Relaxed structures from a DFT study of these cases:
- a Si vacancy near the interface of nitrided SiO2 on 4H-SiC(11-20)
- a Si vacancy with added 4 H near the interface of nitrided SiO2 on 4H-SiC(11-20)

They can include metastable forms and reference structures, such as a clean host or a free molecule. Learned potentials proposed many of the starting structures, and made any amorphous part.

A periodic cell (C68H8N12O60Si106, charge +2), relaxed in HSE06:
254
Lattice="10.6618 0 0 0 10.0772 0 0.2082 1.0451 27.3764" pbc="T T T"
Si 2.634 0.171 0.603
C 2.726 2.132 0.576
Si 0.954 2.885 0.644
Si 8.014 0.407 0.729
Si 9.954 5.39 0.683
Si 6.2 7.819 0.717
C 6.304 9.692 0.711
Si 6.267 2.857 0.792
Si 4.593 5.287 0.788
Si 0.938 7.845 0.78
N 7.85 2.153 0.928
N 0.875 4.645 0.867
N 6.213 4.606 0.915
N 4.633 7.037 0.926
N 10.017 7.136 0.916
N 1.008 9.606 0.867
C 0.042 2.132 2.142
C 8.937 4.672 2.131
C 3.621 9.662 2.136
Si 0.077 0.243 2.173
Si 5.377 0.267 2.2
Si 3.583 2.747 2.203
Si 8.914 2.781 2.178
C 3.583 4.644 2.231
Si 1.821 5.277 2.205
Si 7.168 5.289 2.201
C 1.88 7.157 2.231
C 7.21 7.175 2.162
Si 3.65 7.756 2.211
Si 8.984 7.802 2.182
C 8.965 9.704 2.162
C 5.347 2.149 2.257
Si 2.721 0.224 3.704
Si 8.072 0.254 3.727
C 2.694 2.122 3.733
Si 0.92 2.757 3.717
Si 9.825 5.288 3.719
Si 6.302 7.803 3.727
C 0.942 9.691 3.746
C 6.29 9.695 3.733
C 8.065 2.155 3.757
Si 6.274 2.772 3.759
C 0.936 4.649 3.755
C 6.286 4.665 3.767
Si 4.498 5.28 3.758
C 4.523 7.18 3.774
C 9.836 7.188 3.756
Si 0.961 7.799 3.75
Si 0.063 0.247 5.273
Si 5.396 0.247 5.259
C 0.051 2.14 5.278
C 5.381 2.14 5.292
Si 3.602 2.758 5.265
Si 8.942 2.769 5.28
C 3.606 4.647 5.294
C 8.941 4.657 5.276
Si 1.831 5.281 5.276
Si 7.169 5.291 5.282
C 1.847 7.177 5.29
C 7.181 7.184 5.278
Si 3.623 7.804 5.282
Si 8.954 7.807 5.276
C 3.618 9.693 5.266
C 8.949 9.695 5.279
C 2.718 2.143 6.821
C 8.048 2.144 6.827
Si 0.943 2.766 6.802
Si 6.273 2.771 6.808
C 0.944 4.654 6.824
C 6.276 4.659 6.828
Si 4.5 5.287 6.813
Si 9.836 5.289 6.802
C 4.511 7.182 6.829
C 9.842 7.182 6.82
Si 0.956 7.806 6.807
Si 6.283 7.807 6.795
C 0.952 9.694 6.825
C 6.284 9.694 6.809
Si 2.724 10.328 6.796
Si 8.058 10.328 6.801
Si 3.605 2.775 8.346
Si 8.941 2.768 8.343
Si 1.837 5.289 8.341
Si 7.169 5.293 8.341
C 1.852 7.183 8.347
C 7.174 7.187 8.342
Si 3.622 7.811 8.345
Si 8.951 7.804 8.335
Si 0.064 10.328 8.35
Si 5.389 10.334 8.318
C 5.381 2.148 8.353
C 10.713 2.142 8.354
C 3.612 4.661 8.362
C 8.94 4.655 8.356
C 3.616 9.702 8.352
C 8.951 9.694 8.357
C 8.04 2.144 9.901
C 2.71 2.152 9.905
Si 0.932 2.767 9.878
Si 6.273 2.787 9.856
C 0.943 4.653 9.889
C 6.275 4.669 9.9
Si 4.498 5.299 9.881
Si 9.834 5.278 9.876
C 4.513 7.196 9.906
C 9.861 7.174 9.87
Si 0.964 7.806 9.858
Si 6.287 7.815 9.856
C 0.958 9.695 9.912
C 6.286 9.706 9.869
Si 2.724 10.339 9.875
Si 8.064 10.33 9.875
C 7.258 7.176 11.34
Si 5.371 10.382 11.327
C 10.705 2.139 11.431
C 5.369 2.22 11.418
Si 8.926 2.746 11.423
Si 3.563 2.798 11.439
C 8.927 4.636 11.445
C 3.619 4.682 11.43
Si 1.827 5.285 11.409
Si 7.166 5.293 11.42
C 1.83 7.192 11.4
Si 3.603 7.823 11.417
Si 9.007 7.806 11.382
C 3.613 9.725 11.445
C 8.968 9.695 11.426
Si 10.746 10.324 11.451
H 6.804 7.615 12.225
Si 9.845 5.27 12.946
C 6.326 10.16 12.906
C 7.995 2.134 13.04
C 2.664 2.177 13.03
Si 0.89 2.742 12.987
Si 6.225 2.813 12.979
C 0.93 4.645 12.966
C 6.276 4.724 13.025
Si 4.458 5.32 12.988
C 4.418 7.196 13.01
C 9.864 7.164 12.95
H 5.428 7.589 12.953
Si 0.998 7.803 12.952
Si 8.173 10.283 12.992
Si 2.712 10.374 12.983
C 0.963 9.692 13.066
N 1.97 7.135 14.248
N 10.583 2.009 14.305
N 5.208 2.248 14.296
N 3.479 4.669 14.301
H 6.65 7.586 14.271
Si 1.876 5.395 14.399
N 9.054 9.579 14.358
Si 5.317 10.586 14.427
Si 3.602 2.933 14.478
Si 7.26 5.221 14.526
Si 9.108 7.841 14.473
Si 3.534 7.87 14.488
C 3.652 9.741 14.465
Si 9.015 2.738 14.561
C 9.024 4.646 14.557
Si 10.66 10.351 14.575
N 7.417 7.108 14.735
H 3.145 10.111 15.368
O 6.333 10.08 15.562
O 0.954 5.111 15.724
H 7.234 7.256 15.735
H 8.431 2.24 15.82
O 6.451 4.818 15.84
O 9.782 7.099 15.754
Si 10.038 5.468 15.949
O 4.177 7.367 15.883
O 3.102 2.56 15.987
O 0.479 9.909 16.076
O 4.125 4.69 17.131
Si 6.377 10.031 17.17
Si 5.703 5.024 17.259
Si 3.3 3.328 17.428
O 9.541 5.049 17.411
Si 4.618 7.609 17.424
O 5.86 6.582 17.648
O 5.116 9.133 17.607
O 7.741 9.318 17.578
O 6.394 1.448 17.708
Si 0.549 9.96 17.732
O 0.431 1.429 18.126
O 1.877 3.581 18.1
O 6.361 4.01 18.303
O 1.953 9.378 18.268
O 4.202 2.484 18.475
O 3.437 7.306 18.46
O 10.053 9.146 18.521
Si 5.802 2.55 18.721
Si 0.938 2.649 19.043
Si 9.862 4.999 19.012
Si 8.512 9.266 19.009
O 0.427 6.006 19.327
O 10.286 3.5 19.425
Si 2.745 8.468 19.364
O 7.891 7.992 19.766
O 8.596 5.477 19.894
O 8.239 10.57 19.924
O 3.952 9.261 20.068
O 6.274 2.272 20.207
O 1.803 2.163 20.299
O 1.78 7.864 20.5
Si 0.649 6.751 20.758
Si 8.419 6.846 20.772
Si 7.193 1.177 20.974
O 9.889 7.382 21.216
Si 4.557 9.75 21.488
O 6.143 10.114 21.456
O 3.745 1.02 21.804
Si 2.356 1.821 21.77
O 1.02 5.679 21.905
O 7.447 6.614 22.021
O 8.041 1.96 22.1
O 1.187 0.956 22.484
O 2.676 3.145 22.641
O 9.673 4.098 22.648
O 4.296 8.572 22.552
O 6.997 4.214 22.93
Si 8.313 3.267 23.037
Si 10.834 5.127 23.179
Si 6.833 5.787 23.295
O 5.301 6.299 23.559
Si 4.935 7.871 23.858
O 10.182 6.343 23.984
O 6.387 8.52 24.071
Si 1.025 10.833 24.082
Si 2.328 3.377 24.205
O 1.204 4.514 24.245
O 10.136 10.724 24.444
O 1.902 9.575 24.54
O 8.562 2.768 24.558
O 7.694 5.973 24.66
O 1.665 2.043 24.825
O 8.883 8.245 25.05
O 7.562 10.508 25.024
O 3.603 3.745 25.105
Si 9.097 6.649 25.119
O 4.003 8.218 25.146
Si 8.889 1.325 25.195
Si 7.431 8.922 25.204
Si 2.848 9.167 25.78
Si 4.049 3.996 26.63
O 9.536 6.126 26.589
O 6.914 8.398 26.637
O 3.389 10.484 26.628
O 9.161 1.33 26.782
O 5.597 3.475 26.847
H 0.418 3.619 26.789
O 1.892 8.367 26.812
O 4.117 5.62 26.864
H 5.974 11.082 27.195

A periodic cell (C68H8N12O60Si106, charge +1, net moment 1 μB), relaxed in HSE06:
254
Lattice="10.6618 0 0 0 10.0772 0 0.2082 1.0451 27.3764" pbc="T T T"
Si 2.632 0.17 0.607
C 2.723 2.131 0.575
Si 0.95 2.884 0.647
Si 8.011 0.405 0.734
Si 9.952 5.389 0.687
Si 6.198 7.818 0.72
C 6.301 9.691 0.712
Si 6.264 2.855 0.794
Si 4.591 5.285 0.79
Si 0.936 7.844 0.781
N 7.847 2.152 0.925
N 0.873 4.644 0.864
N 6.21 4.605 0.911
N 4.629 7.036 0.922
N 10.014 7.136 0.913
N 1.006 9.605 0.865
C 0.039 2.13 2.14
C 8.934 4.67 2.129
C 3.618 9.66 2.134
Si 0.074 0.241 2.176
Si 5.374 0.265 2.205
Si 3.58 2.745 2.206
Si 8.91 2.779 2.181
C 3.58 4.642 2.228
Si 1.818 5.275 2.207
Si 7.165 5.286 2.203
C 1.878 7.155 2.227
C 7.208 7.173 2.159
Si 3.648 7.753 2.213
Si 8.982 7.8 2.185
C 8.962 9.702 2.162
C 5.344 2.147 2.255
Si 2.718 0.221 3.708
Si 8.068 0.251 3.732
C 2.691 2.12 3.731
Si 0.917 2.754 3.721
Si 9.822 5.286 3.723
Si 6.3 7.801 3.73
C 0.938 9.689 3.744
C 6.287 9.693 3.732
C 8.062 2.153 3.755
Si 6.271 2.77 3.763
C 0.934 4.647 3.751
C 6.284 4.663 3.763
Si 4.495 5.277 3.761
C 4.52 7.177 3.77
C 9.833 7.186 3.754
Si 0.958 7.797 3.752
Si 0.059 0.244 5.277
Si 5.393 0.243 5.266
C 0.048 2.137 5.276
C 5.379 2.138 5.289
Si 3.599 2.754 5.268
Si 8.939 2.766 5.285
C 3.604 4.644 5.29
C 8.939 4.655 5.273
Si 1.828 5.277 5.278
Si 7.166 5.287 5.284
C 1.843 7.174 5.287
C 7.178 7.181 5.274
Si 3.62 7.801 5.284
Si 8.95 7.804 5.28
C 3.614 9.689 5.263
C 8.945 9.693 5.278
C 2.715 2.138 6.816
C 8.046 2.142 6.826
Si 0.94 2.762 6.806
Si 6.27 2.765 6.813
C 0.943 4.65 6.819
C 6.275 4.654 6.823
Si 4.499 5.282 6.814
Si 9.833 5.285 6.805
C 4.506 7.178 6.824
C 9.838 7.179 6.819
Si 0.952 7.802 6.809
Si 6.28 7.804 6.798
C 0.947 9.691 6.823
C 6.278 9.692 6.809
Si 2.721 10.322 6.802
Si 8.053 10.325 6.809
C 5.38 2.14 8.348
Si 3.606 2.765 8.348
Si 1.835 5.284 8.342
Si 7.168 5.289 8.342
C 1.843 7.178 8.343
C 7.171 7.182 8.334
Si 3.616 7.806 8.347
Si 8.946 7.804 8.339
Si 5.387 10.325 8.335
C 10.713 2.139 8.351
Si 8.938 2.763 8.354
C 3.61 4.654 8.354
C 8.941 4.653 8.351
C 3.61 9.695 8.35
C 8.944 9.692 8.355
Si 10.719 10.324 8.355
C 2.712 2.143 9.899
C 8.044 2.141 9.903
Si 0.935 2.759 9.881
Si 6.269 2.773 9.866
C 0.944 4.649 9.883
C 6.278 4.652 9.882
Si 4.504 5.288 9.877
Si 9.833 5.278 9.877
C 4.514 7.186 9.894
C 9.842 7.175 9.877
Si 0.95 7.804 9.859
Si 6.286 7.809 9.857
C 0.946 9.692 9.91
C 6.278 9.698 9.879
Si 2.72 10.328 9.885
Si 8.055 10.325 9.885
C 7.232 7.139 11.339
C 10.712 2.133 11.427
C 5.38 2.188 11.405
Si 8.931 2.745 11.441
Si 3.59 2.781 11.43
C 8.941 4.633 11.431
C 3.623 4.663 11.416
Si 1.839 5.279 11.401
Si 7.175 5.269 11.398
C 1.833 7.187 11.386
Si 3.617 7.825 11.409
Si 8.976 7.813 11.398
C 3.612 9.718 11.436
C 8.942 9.698 11.439
Si 5.386 10.375 11.38
Si 10.724 10.316 11.456
H 6.661 7.474 12.2
Si 9.856 5.272 12.933
C 9.873 7.165 12.946
Si 1.007 7.803 12.939
C 6.267 9.868 12.949
C 8.03 2.142 13.032
C 2.676 2.163 13.021
Si 0.905 2.731 12.98
Si 6.252 2.786 12.959
C 0.942 4.639 12.956
C 6.287 4.705 13.008
Si 4.468 5.292 12.974
C 4.344 7.137 12.999
H 6.061 8.8 13.023
Si 8.081 10.313 12.996
Si 2.712 10.358 12.976
C 0.959 9.685 13.062
N 2.01 7.126 14.226
H 6.656 7.55 14.163
N 10.602 2.011 14.303
N 5.229 2.213 14.267
N 3.498 4.638 14.297
N 9.038 9.589 14.348
Si 1.902 5.379 14.381
Si 5.329 10.546 14.388
Si 9.025 2.747 14.52
Si 3.634 2.899 14.461
C 9.039 4.654 14.546
Si 7.274 5.218 14.499
Si 3.572 7.883 14.493
Si 9.099 7.857 14.454
C 3.644 9.741 14.474
Si 10.639 10.35 14.557
N 7.408 7.102 14.682
H 3.118 10.104 15.366
O 6.314 10.098 15.586
O 0.965 5.137 15.71
O 9.77 7.115 15.744
H 7.182 7.277 15.666
H 8.45 2.26 15.792
O 6.468 4.836 15.829
Si 10.044 5.486 15.921
O 4.187 7.372 15.901
O 3.137 2.542 15.983
O 0.464 9.909 16.07
O 4.141 4.691 17.126
Si 5.719 5.03 17.242
Si 6.376 10.04 17.176
Si 3.321 3.324 17.41
O 9.563 5.068 17.398
Si 4.632 7.613 17.437
O 5.128 9.133 17.644
O 7.744 9.328 17.585
O 6.412 1.445 17.749
O 5.868 6.581 17.663
Si 0.545 9.96 17.715
O 0.439 1.427 18.129
O 1.895 3.577 18.084
O 6.377 4.018 18.294
O 1.947 9.371 18.258
O 4.214 2.498 18.485
O 3.452 7.311 18.48
O 10.057 9.155 18.532
Si 5.814 2.565 18.727
Si 0.951 2.655 19.026
Si 9.878 5.011 18.991
Si 8.514 9.278 19.008
O 0.443 6.014 19.327
O 10.303 3.514 19.412
Si 2.744 8.477 19.359
O 7.896 8.006 19.777
O 8.613 5.487 19.883
O 8.242 10.58 19.934
O 3.932 9.293 20.072
O 6.284 2.305 20.222
O 1.808 2.177 20.296
O 1.785 7.874 20.506
Si 0.657 6.758 20.757
Si 8.429 6.85 20.764
Si 7.194 1.193 20.972
O 9.896 7.383 21.22
Si 4.552 9.769 21.485
O 6.136 10.134 21.453
O 3.742 1.035 21.824
Si 2.353 1.836 21.767
O 1.025 5.687 21.91
O 7.455 6.612 22.015
O 8.045 1.964 22.109
O 1.182 0.97 22.482
O 4.299 8.583 22.545
O 2.666 3.16 22.641
O 9.674 4.107 22.654
O 6.998 4.218 22.935
Si 8.315 3.273 23.041
Si 10.836 5.138 23.18
Si 6.837 5.795 23.289
O 5.304 6.309 23.55
Si 4.935 7.881 23.851
O 10.182 6.355 23.985
O 6.387 8.528 24.068
Si 1.023 10.842 24.079
Si 2.325 3.386 24.207
O 1.202 4.526 24.25
O 10.135 10.73 24.444
O 1.901 9.584 24.535
O 8.565 2.776 24.564
O 7.695 5.983 24.657
O 1.66 2.052 24.824
O 7.561 10.515 25.02
O 3.602 3.749 25.105
Si 9.097 6.657 25.121
O 4 8.224 25.137
O 8.882 8.253 25.051
Si 8.888 1.33 25.198
Si 7.429 8.929 25.206
Si 2.845 9.173 25.778
Si 4.046 3.996 26.634
O 9.535 6.13 26.587
O 6.908 8.403 26.633
O 3.386 10.488 26.625
O 9.158 1.328 26.784
O 5.595 3.475 26.846
H 0.418 3.619 26.789
O 1.886 8.371 26.805
O 4.115 5.62 26.861
H 5.971 11.082 27.197

A periodic cell (C68H8N12O60Si106), relaxed in HSE06:
254
Lattice="10.6618 0 0 0 10.0772 0 0.2082 1.0451 27.3764" pbc="T T T"
Si 2.639 0.168 0.614
C 2.728 2.13 0.579
Si 8.018 0.404 0.74
Si 0.956 2.881 0.654
Si 9.958 5.387 0.693
Si 6.205 7.815 0.726
C 6.308 9.689 0.716
Si 6.269 2.852 0.8
Si 4.597 5.283 0.796
Si 0.945 7.841 0.786
N 7.853 2.15 0.927
N 0.88 4.642 0.866
N 6.217 4.602 0.913
N 4.636 7.033 0.924
N 10.022 7.134 0.914
N 1.012 9.603 0.867
C 0.045 2.126 2.143
C 8.94 4.666 2.131
C 3.626 9.656 2.137
Si 0.082 0.237 2.183
Si 5.382 0.262 2.212
Si 3.587 2.742 2.213
Si 8.916 2.776 2.187
C 3.587 4.639 2.232
Si 1.824 5.271 2.213
Si 7.171 5.282 2.209
C 1.885 7.151 2.229
C 7.215 7.169 2.16
Si 3.656 7.75 2.219
Si 8.989 7.797 2.19
C 8.97 9.699 2.164
C 5.35 2.143 2.258
Si 2.726 0.216 3.716
Si 8.076 0.247 3.739
C 2.697 2.115 3.734
Si 0.923 2.75 3.728
Si 9.829 5.282 3.73
Si 6.308 7.796 3.736
C 0.946 9.685 3.747
C 6.294 9.689 3.735
C 8.069 2.149 3.758
Si 6.277 2.765 3.77
C 0.941 4.643 3.754
C 6.291 4.659 3.765
Si 4.502 5.273 3.768
C 4.528 7.173 3.773
C 9.841 7.183 3.754
Si 0.966 7.792 3.759
Si 0.067 0.239 5.286
Si 5.401 0.238 5.275
C 0.055 2.132 5.278
C 5.386 2.133 5.291
Si 3.606 2.749 5.277
Si 8.945 2.76 5.293
C 3.611 4.639 5.292
C 8.947 4.65 5.274
Si 1.835 5.272 5.286
Si 7.173 5.282 5.292
C 1.852 7.169 5.288
C 7.186 7.176 5.274
Si 3.629 7.795 5.293
Si 8.959 7.799 5.286
C 3.622 9.684 5.266
C 8.953 9.688 5.28
C 2.722 2.131 6.819
C 8.053 2.136 6.827
Si 0.947 2.756 6.815
Si 6.277 2.76 6.822
C 0.95 4.644 6.821
C 6.282 4.649 6.823
Si 4.506 5.276 6.824
Si 9.839 5.28 6.813
C 4.516 7.171 6.826
C 9.847 7.174 6.816
Si 0.961 7.796 6.818
Si 6.291 7.798 6.806
C 0.955 9.685 6.825
C 6.285 9.686 6.811
Si 2.729 10.316 6.812
Si 8.061 10.32 6.818
C 5.387 2.134 8.35
C 1.857 7.171 8.344
C 7.18 7.177 8.334
Si 8.957 7.797 8.346
Si 5.396 10.319 8.345
C 10.719 2.132 8.352
Si 3.612 2.758 8.358
Si 8.943 2.758 8.363
C 3.617 4.647 8.356
C 8.947 4.647 8.35
Si 1.842 5.277 8.351
Si 7.173 5.283 8.352
Si 3.629 7.797 8.358
C 3.619 9.687 8.352
C 8.951 9.687 8.355
Si 0.065 10.317 8.366
C 2.719 2.132 9.9
C 8.05 2.136 9.904
Si 0.942 2.752 9.89
Si 6.273 2.767 9.878
C 0.949 4.641 9.882
C 6.283 4.646 9.882
Si 4.51 5.28 9.889
Si 9.838 5.275 9.885
C 4.521 7.177 9.9
C 9.867 7.17 9.863
Si 0.968 7.795 9.87
Si 6.296 7.803 9.868
C 0.956 9.684 9.912
C 6.285 9.692 9.878
Si 2.73 10.316 9.896
Si 8.063 10.319 9.895
C 7.269 7.134 11.309
C 10.717 2.125 11.425
C 5.384 2.175 11.41
Si 8.937 2.747 11.448
Si 3.595 2.769 11.439
C 8.945 4.63 11.427
C 3.619 4.65 11.416
Si 1.839 5.27 11.41
Si 7.175 5.268 11.412
C 1.843 7.177 11.397
Si 3.619 7.802 11.429
Si 9.003 7.801 11.393
C 3.619 9.701 11.44
C 8.95 9.693 11.437
Si 5.397 10.358 11.393
Si 10.729 10.308 11.464
H 6.846 7.494 12.236
Si 9.853 5.281 12.936
C 9.883 7.167 12.936
C 6.295 9.884 12.95
C 2.675 2.15 13.022
C 8.042 2.155 13.03
Si 0.902 2.724 12.987
Si 6.259 2.796 12.969
C 0.938 4.629 12.953
C 6.28 4.696 13.006
Si 4.464 5.275 12.98
C 4.417 7.133 13.007
H 5.461 7.405 13.029
Si 0.994 7.787 12.956
Si 2.712 10.343 12.982
Si 8.098 10.326 13.008
H 6.23 8.816 13.111
C 0.959 9.678 13.064
N 1.98 7.111 14.242
N 10.595 2.01 14.302
N 5.226 2.201 14.267
N 3.482 4.625 14.297
N 9.035 9.587 14.346
Si 1.884 5.37 14.388
Si 5.333 10.531 14.379
Si 9.023 2.779 14.519
Si 3.633 2.889 14.461
C 9.031 4.677 14.538
Si 7.27 5.355 14.484
N 7.447 7.096 14.505
Si 3.547 7.838 14.475
Si 9.021 7.822 14.454
C 3.65 9.71 14.464
Si 10.62 10.342 14.554
H 6.751 7.583 15.054
H 3.127 10.071 15.36
O 6.305 10.085 15.588
O 0.957 5.1 15.715
O 9.849 7.143 15.716
H 8.446 2.281 15.786
O 6.44 4.882 15.791
Si 10.039 5.518 15.9
O 4.179 7.353 15.895
O 3.137 2.527 15.988
O 0.462 9.93 16.078
O 4.14 4.685 17.118
Si 5.722 5.039 17.209
Si 6.365 10.02 17.173
Si 3.322 3.324 17.403
O 9.561 5.1 17.389
Si 4.617 7.596 17.429
O 5.118 9.115 17.645
O 7.741 9.337 17.598
O 5.831 6.565 17.72
Si 0.534 9.977 17.711
O 6.39 1.422 17.76
O 0.411 1.441 18.143
O 1.896 3.579 18.084
O 6.388 4.007 18.249
O 1.94 9.411 18.276
O 4.208 2.509 18.496
O 3.416 7.322 18.466
O 10.058 9.165 18.545
Si 5.812 2.573 18.707
Si 0.939 2.672 19.019
Si 9.875 5.037 18.971
Si 8.514 9.294 19.008
O 0.442 6.035 19.328
Si 2.735 8.492 19.349
O 10.302 3.543 19.412
O 7.896 8.034 19.803
O 8.616 5.507 19.882
O 8.251 10.599 19.939
O 3.934 9.292 20.07
O 6.292 2.333 20.211
O 1.789 2.196 20.301
O 1.785 7.893 20.513
Si 0.659 6.773 20.754
Si 8.433 6.865 20.764
Si 7.194 1.216 20.958
O 9.9 7.39 21.236
O 6.133 10.16 21.448
Si 4.553 9.782 21.473
O 3.733 1.042 21.817
Si 2.346 1.846 21.759
O 1.032 5.701 21.911
O 7.463 6.62 22.021
O 8.04 1.978 22.11
O 1.18 0.981 22.486
O 4.309 8.601 22.546
O 2.669 3.164 22.645
O 9.676 4.117 22.661
O 6.999 4.228 22.947
Si 8.317 3.281 23.041
Si 0.179 5.15 23.177
Si 6.843 5.806 23.291
O 5.309 6.321 23.553
Si 4.942 7.894 23.847
O 10.189 6.362 23.992
O 6.395 8.536 24.071
Si 1.025 10.85 24.081
Si 2.326 3.392 24.208
O 1.206 4.535 24.249
O 10.138 10.734 24.449
O 1.904 9.592 24.539
O 8.569 2.781 24.565
O 7.698 5.994 24.662
O 1.658 2.06 24.829
O 7.565 10.52 25.026
O 3.603 3.751 25.11
Si 9.103 6.663 25.126
O 4.005 8.233 25.135
O 8.889 8.26 25.059
Si 8.892 1.337 25.201
Si 7.435 8.934 25.21
Si 2.849 9.178 25.78
Si 4.05 3.994 26.639
O 9.54 6.131 26.59
O 6.912 8.404 26.635
O 3.392 10.492 26.627
O 9.164 1.332 26.786
O 5.599 3.474 26.848
H 0.425 3.618 26.793
O 1.893 8.373 26.806
O 4.122 5.619 26.865
H 5.978 11.08 27.202
